Relaxed structures from a DFT study of these cases:
- an O vacancy with 2 N in place of 2 O beside it near the interface of amorphous HfO2 on amorphous InGaZn4O7
- an O vacancy near the interface of amorphous HfO2 on amorphous InGaZn4O7

They can include metastable forms and reference structures, such as a clean host or a free molecule. Learned potentials proposed many of the starting structures, and made any amorphous part.

A periodic cell (Ga11Hf40In11N2O154Zn44, charge -2), relaxed in r2SCAN:
262
Lattice="11 0 0 0 11 0 0 0 26.5684" pbc="T T T"
O 4.405 8.585 0.09
O 10.939 7.094 0.548
O 2.961 6.435 0.641
In 1.438 2.517 0.857
O 6.764 8.942 0.91
O 9.7 9.47 0.86
Zn 7.33 7.08 1.107
Zn 0.104 10.788 1.052
O 1.888 9.97 1.19
O 6.154 5.534 1.308
Zn 2.873 8.35 1.418
Zn 5.874 1.768 1.456
O 1.266 4.481 1.459
O 5.165 10.946 1.509
In 7.974 10.478 1.612
O 10.813 1.556 2.012
Zn 4.404 5.969 1.988
Zn 3.301 0.037 2.087
Zn 10.121 7.885 2.182
O 7.755 1.423 2.299
O 2.579 1.813 2.467
O 5.315 3.248 2.535
Zn 5.527 9.096 2.508
O 8.853 4.107 2.651
Zn 6.872 4.328 2.701
Ga 9.251 2.345 2.78
O 8.379 7.229 2.773
O 4.197 7.78 2.843
Zn 1.42 5.167 3.211
O 3.403 5.396 3.6
O 0.053 6.486 3.633
O 7.008 9.93 3.578
Zn 0.933 1.804 3.723
In 3.686 3.184 3.75
O 10.218 9.154 3.873
O 3.907 10.559 3.955
In 8.983 5.69 4.12
Zn 5.715 0.203 4.36
O 1.653 3.508 4.395
O 9.902 1.85 4.509
O 2.128 8.329 4.483
Zn 8.175 8.709 4.531
O 7.041 4.836 4.612
Ga 3.548 7.014 4.606
Zn 10.093 10.909 4.726
Ga 0.35 7.935 4.752
O 4.992 2.031 5.013
O 1.185 0.254 5.094
Ga 2.673 9.995 5.135
Zn 6.344 3.318 5.506
O 8.207 7.164 5.677
O 5.007 7.343 5.669
Zn 0.994 4.682 5.863
O 9.997 4.945 5.855
Zn 9.508 3.046 6.107
Zn 6.478 6.101 6.095
O 8.851 10.282 6.085
O 2.341 6.073 6.242
O 5.936 10.784 6.349
Ga 1.095 1.327 6.647
O 0.038 7.914 6.555
Zn 4.622 1.269 6.75
O 7.734 2.337 6.729
Zn 5.297 8.925 6.738
O 3.217 9.411 6.832
Ga 7.637 0.414 6.889
O 0.422 3 6.886
O 5.349 4.484 6.892
O 2.784 1.06 7.34
In 9.422 6.562 7.331
Zn 3.683 5.265 7.448
Zn 10.207 9.546 7.427
Zn 1.853 7.566 7.618
O 10.918 0.385 7.736
O 7.668 5.43 7.992
O 6.288 8.227 8.325
In 6.586 3.562 8.433
Ga 2.577 10.397 8.373
O 5.165 1.964 8.503
Zn 0.676 3.987 8.596
O 7.593 0.136 8.699
O 10.781 5.693 8.721
O 2.64 4.075 8.843
O 9.375 8.398 8.807
O 1.284 9.121 8.783
O 3.388 6.822 8.873
Zn 3.277 2.279 9.216
Zn 4.582 8.256 9.41
Ga 0.15 1.008 9.471
O 4.115 10.157 9.476
Zn 5.666 0.437 9.552
In 6.741 6.348 9.615
O 1.964 0.734 9.76
O 10.832 2.747 9.819
In 7.615 9.242 9.804
O 5.391 4.732 10.039
Zn 8.181 1.181 10.331
In 3.317 5.357 10.445
In 10.881 9.054 10.428
O 9.93 0.133 10.527
O 7.474 2.971 10.485
Ga 10.327 6.036 10.46
O 5.989 7.899 10.841
O 8.455 6.097 10.891
O 4.027 1.895 11.09
O 0.573 7.211 11.131
O 6.741 10.893 11.078
In 3.248 10.868 11.356
Zn 5.661 3.252 11.458
O 8.903 8.906 11.513
Zn 0.45 3.049 11.597
Zn 8.553 4.178 11.621
O 10.473 4.686 11.731
O 1.404 9.87 11.883
O 2.205 4.356 12.034
O 3.762 6.498 12.195
Zn 2.212 8.029 12.213
O 3.98 9.177 12.351
Zn 9.225 10.695 12.358
Zn 2.875 2.545 12.493
Zn 8.327 7.365 12.538
Ga 5.139 7.717 12.522
Zn 6.491 0.04 13.042
O 0.956 1.841 12.978
Zn 0.696 5.473 13.09
N 5.287 3.719 13.292
O 6.58 6.928 13.395
O 4.691 0.608 13.581
N 8.216 0.825 13.585
O 8.387 4.081 13.572
Zn 3.714 4.995 13.588
Zn 0.988 10.757 13.659
O 1.47 7.126 13.771
Zn 6.568 4.972 13.925
O 9.523 6.686 13.948
O 10.217 9.84 13.859
Zn 10.823 8.076 14.316
O 6.963 9.456 14.294
Zn 4.066 9.944 14.315
Ga 8.545 2.427 14.403
O 2.921 2.79 14.449
O 0.055 4.416 14.649
O 4.498 8.021 14.721
Hf 4.749 2.3 14.839
O 2.225 9.54 14.839
Hf 0.921 2.585 15.036
Hf 8.648 10.274 15.206
Hf 9.314 5.25 15.319
O 3.056 5.579 15.399
O 1.186 0.673 15.454
Hf 2.575 7.557 15.497
Hf 6.486 7.777 15.494
O 9.962 2.038 15.587
O 7.279 5.829 15.621
O 8.067 3.571 16.095
O 8.429 8.317 16.075
O 5.063 3.835 16.178
O 0.642 7.88 16.206
O 4.898 0.972 16.342
O 7.684 0.598 16.407
O 10.22 9.998 16.523
O 1.778 3.242 16.788
Hf 1.312 10.202 16.806
O 5.401 6.602 17.037
O 5.893 9.14 16.961
Hf 3.342 4.576 17.175
O 9.765 6.003 17.152
O 2.907 8.761 17.217
Hf 8.805 2.065 17.426
Hf 6.584 4.737 17.399
Hf 10 8.076 17.396
Hf 5.983 0.104 17.67
O 1.963 0.63 18.03
O 10.26 3.506 18.203
Hf 4.528 8.006 18.164
O 10.289 0.988 18.342
O 2.928 6.228 18.255
Hf 0.976 2.245 18.511
O 7.372 3.085 18.458
O 4.905 4.346 18.577
O 0.241 9.385 18.654
O 7.691 5.917 18.819
O 7.696 0.535 18.888
O 8.675 8.729 18.88
O 4.839 9.93 18.966
O 2.383 3.777 19.171
Hf 9.573 5.134 19.238
O 5.211 1.536 19.279
O 0.319 6.841 19.377
Hf 9.442 10.595 19.602
O 5.62 7.444 19.831
Hf 4.247 3.229 20.111
Hf 1.877 5.665 20.065
Hf 7.667 7.649 20.252
Hf 1.088 8.743 20.345
Hf 7.277 2.064 20.425
O 0.77 1.962 20.526
O 8.7 3.709 20.55
O 2.778 7.546 20.615
O 2.454 10.277 20.569
Hf 4.422 10.979 20.569
O 0.024 4.653 20.729
O 9.081 1.171 20.86
O 9.047 6.443 20.956
O 5.924 3.472 21.148
O 10.95 10.339 21.071
O 3.406 1.643 21.244
O 3.566 4.968 21.207
O 8.417 9.535 21.281
O 6.268 0.47 21.388
Hf 10.184 2.751 21.545
Hf 4.707 7.394 21.676
Hf 1.658 0.66 21.894
O 4.749 9.454 21.908
O 0.004 8.003 22.068
O 6.752 7.981 22.128
O 1.419 5.931 22.331
Hf 10.243 5.89 22.497
O 5.758 5.901 22.628
O 7.728 2.467 22.7
Hf 6.662 10.017 22.709
O 10.878 1.134 22.937
O 1.722 3.204 22.937
Hf 9.932 9.867 22.859
Hf 6.551 4.085 23.028
Hf 2.935 4.639 23.137
O 1.702 9.722 23.075
O 10.311 3.93 23.201
O 8.288 5.472 23.447
O 3.591 7.301 23.376
Hf 1.566 7.71 23.473
O 8.324 10.874 23.574
O 4.627 3.485 23.652
O 8.866 8.252 23.767
O 2.352 0.973 23.859
Hf 7.131 7.074 24.085
O 5.746 0.569 24.214
Hf 0.557 2.418 24.504
O 10.962 6.701 24.472
O 6.105 8.877 24.489
Hf 7.748 1.491 24.66
O 2.465 5.646 24.842
O 10.799 9.662 24.757
Hf 4.075 1.869 24.858
Zn 9.167 4.114 24.912
O 7.223 3.577 25.012
O 9.555 2.071 25.082
Hf 1.871 10.389 25.128
O 5.622 6.074 25.227
O 2.128 8.342 25.32
Hf 3.927 7.107 25.47
O 2.419 2.899 25.604
O 0.005 4.082 25.732
Hf 9.854 8.091 25.651
O 3.711 0.017 25.774
O 8.186 7.002 25.904
O 0.799 0.887 26.059
Hf 5.591 10.156 26.056
O 7.313 0.339 26.308
Zn 5.928 4.373 26.294
O 5.156 2.561 26.362
Hf 1.097 5.641 26.393

A periodic cell (Ga11Hf40In11N2O154Zn44, charge +4), relaxed in r2SCAN:
262
Lattice="11 0 0 0 11 0 0 0 26.5684" pbc="T T T"
O 4.313 8.566 0.188
O 2.918 6.38 0.589
O 10.893 7.133 0.56
In 1.442 2.494 0.932
O 9.645 9.505 0.896
O 6.649 8.967 1.025
Zn 7.284 7.124 1.136
Zn 0.107 10.758 1.118
O 6.126 5.568 1.322
O 1.117 4.458 1.433
O 1.82 9.908 1.4
Zn 5.833 1.806 1.528
Zn 2.794 8.279 1.489
O 5.112 10.993 1.619
In 7.91 10.477 1.656
O 10.79 1.53 2.045
Zn 4.338 5.901 1.973
Zn 10.082 7.856 2.205
Zn 3.247 10.977 2.189
O 7.702 1.4 2.362
O 2.575 1.779 2.513
O 5.276 3.295 2.583
O 8.83 4.057 2.641
Zn 6.859 4.341 2.695
Zn 5.462 9.033 2.656
Ga 9.223 2.301 2.811
O 8.343 7.188 2.799
O 4.146 7.687 2.881
Zn 1.355 5.069 3.213
O 3.326 5.315 3.582
O 0.006 6.395 3.639
O 6.988 9.876 3.65
Zn 0.899 1.722 3.747
In 3.658 3.145 3.794
O 10.182 9.067 3.913
O 3.935 10.415 4.006
In 8.98 5.605 4.112
Zn 5.716 0.152 4.398
O 1.62 3.416 4.428
O 9.858 1.749 4.536
O 2.09 8.21 4.524
Zn 8.146 8.579 4.503
O 7.057 4.724 4.637
Ga 3.518 6.907 4.603
Zn 10.04 10.816 4.745
Ga 0.31 7.829 4.758
O 4.974 1.929 5.007
O 1.172 0.15 5.059
Ga 2.642 9.883 5.13
Zn 6.359 3.187 5.463
O 8.207 7.055 5.677
O 4.984 7.207 5.679
O 9.97 4.794 5.846
Zn 0.948 4.531 5.912
Zn 9.459 2.917 6.141
Zn 6.465 5.977 6.076
O 8.834 10.185 6.145
O 2.305 5.918 6.236
O 5.919 10.707 6.436
Ga 1.077 1.195 6.62
O 0.01 7.744 6.563
Zn 5.316 8.831 6.641
Zn 4.576 1.204 6.743
O 7.685 2.202 6.769
O 5.263 4.296 6.832
O 3.21 9.266 6.812
O 0.37 2.836 6.937
Ga 7.633 0.3 6.957
O 2.761 0.915 7.306
In 9.41 6.362 7.292
Zn 3.621 5.08 7.424
Zn 10.164 9.35 7.393
Zn 1.896 7.447 7.508
O 0.017 0.114 7.692
O 7.592 5.302 7.919
O 6.324 8.152 8.263
Ga 2.567 10.245 8.327
In 6.411 3.465 8.419
O 5.076 1.795 8.557
Zn 0.619 3.724 8.723
O 10.639 5.4 8.738
O 3.397 6.674 8.791
O 9.416 8.154 8.826
O 1.378 8.88 8.791
O 7.63 10.972 8.804
O 2.587 3.907 8.87
Zn 3.219 2.115 9.244
Zn 5.718 0.145 9.343
Zn 4.561 8.108 9.255
Ga 0.172 0.711 9.427
O 4.134 9.986 9.442
In 6.653 6.278 9.482
O 1.994 0.537 9.733
O 10.744 2.404 9.845
In 7.728 9.056 9.759
O 5.342 4.739 9.951
O 7.311 2.782 10.232
In 3.339 5.284 10.39
Ga 10.085 5.763 10.414
In 10.985 8.757 10.367
O 10.024 10.686 10.416
Zn 8.311 1.1 10.494
O 5.987 7.851 10.746
O 8.246 6.006 10.903
O 6.549 0.189 11.184
O 3.884 1.667 11.239
Zn 8.174 4.041 11.348
O 0.161 6.933 11.318
In 3.255 10.62 11.302
Zn 5.797 2.026 11.395
O 8.639 8.827 11.647
O 10.088 4.323 11.657
Zn 10.726 2.417 11.774
O 1.5 9.598 11.773
O 2.232 4.405 11.938
O 3.638 6.725 12.112
Zn 9.324 10.534 12.348
Zn 2.591 2.556 12.364
Ga 5.16 7.727 12.372
N 8.966 1.52 12.46
Zn 8.304 7.191 12.615
Zn 2.08 7.969 12.562
O 4.56 9.46 12.582
O 6.699 4.093 13.016
Zn 0.095 5.435 12.962
Zn 6.298 10.551 12.985
O 1.004 1.615 13.07
N 6.076 2.999 13.113
Zn 2.841 5.349 13.496
O 6.396 7.078 13.629
O 1.32 6.742 13.849
Zn 1.078 10.7 13.785
O 10.313 9.76 13.868
O 4.955 0.658 13.985
Ga 9.248 2.431 14.046
O 9.515 6.354 14.017
O 3.001 2.983 14.278
O 10.741 3.885 14.302
O 2.275 9.22 14.348
O 7.333 9.654 14.336
Zn 10.704 7.896 14.418
Zn 6.196 5.356 14.539
Zn 4.058 10.036 14.536
Hf 4.759 2.364 14.967
Hf 1.097 2.552 15.186
O 3.331 5.861 15.242
O 10.066 1.353 15.342
O 8.354 3.406 15.33
Hf 9.036 10.354 15.397
O 1.651 0.673 15.588
Hf 6.769 8.079 15.626
O 4.561 8.463 15.565
Hf 9.487 5.078 15.722
Hf 2.489 7.688 15.708
O 5.327 4.228 15.835
O 7.599 5.931 15.808
O 8.731 8.428 16.138
O 0.551 7.596 16.202
O 7.78 0.711 16.331
O 2.18 3.5 16.647
O 10.563 10.034 16.649
O 4.984 1.504 16.669
O 10.707 3.436 16.896
Hf 3.548 4.914 17.034
Hf 9.025 2.145 17.146
O 5.742 6.927 17.099
O 6.303 9.487 17.084
O 2.71 9.291 17.249
Hf 1.403 10.78 17.381
O 9.794 6.09 17.509
Hf 6.657 5.221 17.567
O 3.129 6.792 17.649
Hf 6.192 0.44 17.741
Hf 10.276 8.173 17.665
O 8.244 3.938 17.869
Hf 4.606 8.48 17.868
O 2.2 1.331 18.284
O 10.471 1.299 18.315
O 5.023 4.436 18.423
Hf 1.027 2.866 18.515
O 7.894 1.064 18.829
O 8.7 8.984 18.828
O 4.744 10.351 18.752
O 0.263 9.712 18.88
O 2.538 4.288 19.006
O 7.488 6.236 19.064
O 5.447 1.804 19.411
Hf 9.261 5.23 19.351
O 0.481 7.251 19.383
Hf 9.526 10.816 19.681
O 5.565 7.962 19.753
O 0.106 4.496 19.936
Hf 4.28 3.438 20.088
Hf 1.738 5.84 20.187
Hf 7.652 7.99 20.283
Hf 4.413 0.169 20.504
O 0.844 2.132 20.498
O 8.681 3.658 20.464
Hf 1.148 8.943 20.537
O 2.474 10.504 20.509
Hf 7.229 2.125 20.72
O 2.761 7.638 20.706
O 9.069 6.6 20.93
O 9.093 1.26 21.065
O 5.929 3.74 21.138
O 3.473 1.854 21.204
O 8.662 9.609 21.191
O 0.026 10.581 21.181
O 6.321 0.39 21.323
O 3.438 5 21.255
Hf 10.29 2.877 21.537
Hf 4.679 7.623 21.621
Hf 1.677 0.863 21.897
O 4.563 9.67 21.943
O -0.001 8.186 22.146
O 1.175 5.946 22.208
O 6.718 8.302 22.173
O 5.773 6.117 22.494
O 7.393 2.518 22.782
Hf 9.923 6.331 22.775
O 1.456 3.214 22.888
O 10.086 4.291 22.925
Hf 9.857 10.051 22.852
O 10.845 1.25 22.965
O 1.792 9.77 23.04
Hf 6.303 10.228 22.956
Hf 6.345 4.277 23.135
Hf 2.715 4.647 23.118
O 3.578 7.349 23.335
Hf 1.583 7.755 23.477
O 8.091 5.585 23.561
O 8.152 10.879 23.613
O 4.443 3.602 23.681
O 8.923 8.143 23.676
O 2.338 1.075 23.876
Hf 7.014 7.248 24.09
O 5.598 0.679 24.252
Hf 0.485 2.398 24.608
O 10.97 6.821 24.559
O 5.867 8.923 24.6
Hf 7.631 1.558 24.744
O 10.754 9.75 24.738
Zn 9.096 4.16 24.787
O 2.35 5.771 24.754
Hf 3.988 1.973 24.966
O 9.474 2.121 25.022
O 7.166 3.629 25.049
O 5.57 6.048 25.122
Hf 1.84 10.434 25.059
O 2.138 8.426 25.304
Hf 3.895 7.147 25.458
O 2.329 3.015 25.646
O 10.916 4.173 25.562
Hf 9.827 8.196 25.706
O 3.608 0.101 25.873
O 8.08 7.249 25.906
O 0.776 0.907 26.097
O 7.209 0.356 26.34
Zn 5.922 4.427 26.34
Hf 5.443 10.182 26.26
O 5.13 2.616 26.423
Hf 1.026 5.654 26.379

A periodic cell (Ga11Hf40In11N2O154Zn44, charge +2, net moment 2 μB), relaxed in r2SCAN:
262
Lattice="11 0 0 0 11 0 0 0 26.5684" pbc="T T T"
O 4.344 8.545 0.153
O 10.925 7.07 0.511
O 2.938 6.407 0.628
O 9.686 9.431 0.824
In 1.402 2.464 0.856
O 6.694 8.891 0.945
Zn 7.296 7.045 1.05
Zn 0.119 10.725 1.021
O 6.131 5.482 1.302
Zn 5.873 1.721 1.434
Zn 2.796 8.282 1.424
O 1.265 4.433 1.454
O 1.806 9.882 1.464
O 5.132 10.916 1.51
In 7.949 10.411 1.567
O 10.807 1.486 2.015
Zn 4.377 5.947 1.975
Zn 10.137 7.866 2.139
Zn 3.275 10.988 2.095
O 7.74 1.339 2.292
O 2.556 1.764 2.466
Zn 5.46 9.072 2.542
O 5.343 3.126 2.619
O 8.853 4.009 2.602
Zn 6.869 4.248 2.649
O 8.396 7.161 2.729
Ga 9.243 2.244 2.766
O 4.139 7.729 2.88
Zn 1.427 5.101 3.204
O 3.405 5.33 3.613
O 0.085 6.459 3.609
O 7.016 9.866 3.579
Zn 0.918 1.711 3.731
In 3.662 3.106 3.742
O 10.191 9.109 3.888
O 3.975 10.509 3.936
In 9.012 5.589 4.02
Zn 5.769 0.191 4.358
O 1.636 3.425 4.39
Zn 8.174 8.562 4.398
O 9.874 1.741 4.511
O 7.063 4.689 4.582
Ga 3.496 6.974 4.595
Ga 0.347 7.904 4.739
O 2.135 8.33 4.683
Zn 10.064 10.82 4.818
O 4.912 1.97 5.113
Ga 2.727 10.027 5.136
O 1.234 0.258 5.195
Zn 6.282 3.237 5.513
O 8.132 7.041 5.603
O 4.934 7.311 5.687
O 9.985 4.835 5.763
Zn 6.39 6.06 5.835
Zn 0.998 4.556 5.862
Zn 9.498 2.948 6.08
O 2.319 5.944 6.229
O 8.969 10.172 6.274
O 6.091 10.751 6.323
O 10.947 7.778 6.513
Zn 5.408 8.921 6.627
Zn 4.557 1.008 6.774
Ga 1.068 1.291 6.765
O 7.774 2.232 6.79
O 3.538 9.853 6.807
O 0.358 2.956 6.933
Ga 7.738 0.306 7.011
O 5.492 4.548 6.955
In 9.389 6.39 7.182
Zn 3.736 5.235 7.405
O 2.728 1.206 7.591
Zn 10.383 9.386 7.567
Zn 1.565 7.152 7.724
O 10.909 0.315 7.825
O 7.937 5.165 8.23
O 6.343 8.11 8.22
In 6.725 3.413 8.396
Ga 2.65 10.398 8.429
O 5.235 1.914 8.453
O 0.01 5.821 8.58
O 1.39 8.977 8.572
Zn 0.612 3.966 8.656
O 2.6 4.129 8.764
O 3.351 6.82 8.804
O 9.41 7.994 8.836
O 7.566 10.956 8.829
Zn 3.363 2.393 9.106
Zn 4.564 8.244 9.245
Zn 5.784 0.353 9.447
In 6.665 6.272 9.437
Ga 0.082 0.923 9.571
In 7.804 9.066 9.631
O 4.176 10.125 9.562
O 1.822 0.292 9.936
O 10.891 2.667 9.882
O 5.234 4.817 10.013
Ga 10.132 6.5 10.12
In 3.184 5.43 10.377
O 7.326 3.112 10.511
In 0.789 9.328 10.577
O 10.16 10.661 10.551
O 5.892 7.808 10.678
O 8.306 6.348 10.844
O 3.826 2.148 10.992
O 0.284 7.457 11.202
Zn 5.396 3.411 11.335
O 5.955 0.31 11.418
O 10.381 4.963 11.354
Zn 8.535 4.384 11.455
In 3.757 0.011 11.58
Zn 0.343 3.338 11.619
Zn 7.289 1.669 11.738
O 8.06 9.221 11.706
O 2.103 4.46 11.911
O 3.719 6.555 12.164
O 1.967 9.941 12.218
Ga 5.276 7.483 12.349
Zn 9.312 10.691 12.252
Zn 2.678 2.549 12.476
Zn 8.3 7.454 12.513
Zn 6.499 9.996 12.724
Zn 0.21 6.032 12.795
Zn 2.745 8.285 12.779
O 4.601 9.183 12.811
O 0.796 2.05 12.997
N 8.335 1.136 13.226
N 5.634 3.388 13.269
O 8.366 4.064 13.381
O 6.515 6.828 13.528
O 3.778 0.765 13.6
Zn 2.802 5.309 13.566
O 9.703 7.054 13.744
Zn 1.204 0.031 13.786
O 1.626 7.171 13.794
O 10.307 10.066 13.805
Zn 6.677 4.875 13.963
O 2.901 3.224 14.325
Zn 0.175 8.408 14.296
O 7.162 9.349 14.383
Ga 8.385 2.585 14.499
O 0.03 4.758 14.522
Hf 4.627 2.321 14.816
Zn 4.045 10.127 14.807
Hf 0.83 2.89 14.977
O 2.006 9.541 15.085
Hf 8.894 9.925 15.316
O 3.088 5.729 15.383
O 1.184 0.971 15.523
Hf 9.688 5.942 15.49
O 9.889 2.502 15.604
O 7.576 5.623 15.632
Hf 6.638 7.643 15.595
O 4.428 8.304 15.571
Hf 2.423 7.579 15.887
O 5.048 0.661 15.951
O 7.356 2.933 16.04
O 8.666 7.965 16.043
O 0.359 7.219 16.069
O 4.864 3.801 16.174
O 8.034 0.367 16.316
O 10.525 9.629 16.46
O 1.637 3.509 16.747
O 5.628 6.563 16.987
Hf 1.319 10.577 17.037
Hf 3.275 4.716 17.127
O 6.359 9.124 17.068
Hf 6.502 4.696 17.334
Hf 8.844 2.107 17.404
Hf 6.193 0.093 17.486
O 9.733 5.944 17.547
O 2.638 9.032 17.494
O 3.054 6.624 17.747
Hf 10.316 7.946 17.755
Hf 4.585 8.185 17.906
O 10.484 0.927 18.046
O 2.214 1.003 18.094
O 10.144 3.419 18.364
Hf 0.974 2.468 18.506
O 4.837 4.474 18.527
O 7.631 3.421 18.557
O 7.773 0.726 18.749
O 8.728 8.774 18.737
O 4.821 10.131 18.658
O 0.25 9.591 18.777
O 7.437 6.012 18.855
O 2.305 4.072 19.125
O 5.315 1.694 19.19
O 0.562 7.136 19.306
Hf 9.067 4.931 19.357
Hf 9.522 10.64 19.573
O 5.493 7.673 19.704
Hf 4.226 3.339 20.068
Hf 7.601 7.767 20.135
Hf 1.671 5.707 20.294
Hf 4.407 0.08 20.351
Hf 1.186 8.87 20.428
O 0.804 2.092 20.487
Hf 7.223 2.068 20.476
O 2.469 10.42 20.457
O 9.13 1.301 20.723
O 10.843 4.786 20.681
O 2.71 7.533 20.778
O 8.506 3.761 20.949
O 8.936 6.517 20.886
O 3.433 1.721 21.132
O 5.869 3.52 21.118
O 8.542 9.524 21.081
O 10.967 10.445 21.123
O 6.252 0.412 21.245
O 3.515 5.008 21.214
Hf 10.23 2.822 21.569
Hf 4.673 7.429 21.596
Hf 1.675 0.762 21.848
O 4.611 9.53 21.779
O 0.017 7.994 22.019
O 6.696 8.13 22.075
O 1.333 5.863 22.362
O 5.8 5.94 22.531
Hf 10.066 6.008 22.56
O 7.47 2.277 22.726
Hf 9.813 9.764 22.755
Hf 6.336 10.113 22.786
O 10.886 1.264 22.878
O 1.716 3.208 22.907
Hf 6.558 4.077 23.002
O 1.763 9.696 22.951
O 10.284 3.994 23.226
Hf 2.951 4.636 23.152
O 3.603 7.237 23.339
Hf 1.587 7.686 23.419
O 8.214 5.434 23.47
O 8.192 10.721 23.525
O 8.938 8.02 23.584
O 4.623 3.49 23.669
O 2.372 0.982 23.794
Hf 7.056 7.093 23.981
O 5.628 0.504 24.203
Hf 0.532 2.442 24.495
O 10.986 6.683 24.475
O 5.928 8.809 24.498
Hf 7.729 1.421 24.638
O 10.762 9.62 24.64
O 2.462 5.646 24.843
Hf 4.03 1.879 24.89
Zn 9.136 4.065 24.935
O 9.532 2 25.02
O 7.224 3.516 24.999
Hf 1.83 10.386 24.973
O 5.607 6.033 25.172
O 2.152 8.375 25.252
Hf 3.929 7.105 25.447
O 2.38 2.899 25.599
Hf 9.857 8.052 25.6
O 3.618 0.006 25.797
O 10.954 4.041 25.764
O 8.126 7.096 25.833
O 0.794 0.839 26.024
Hf 5.49 10.113 26.107
Zn 5.919 4.356 26.241
O 7.241 0.276 26.277
O 5.137 2.547 26.378
Hf 1.088 5.599 26.384
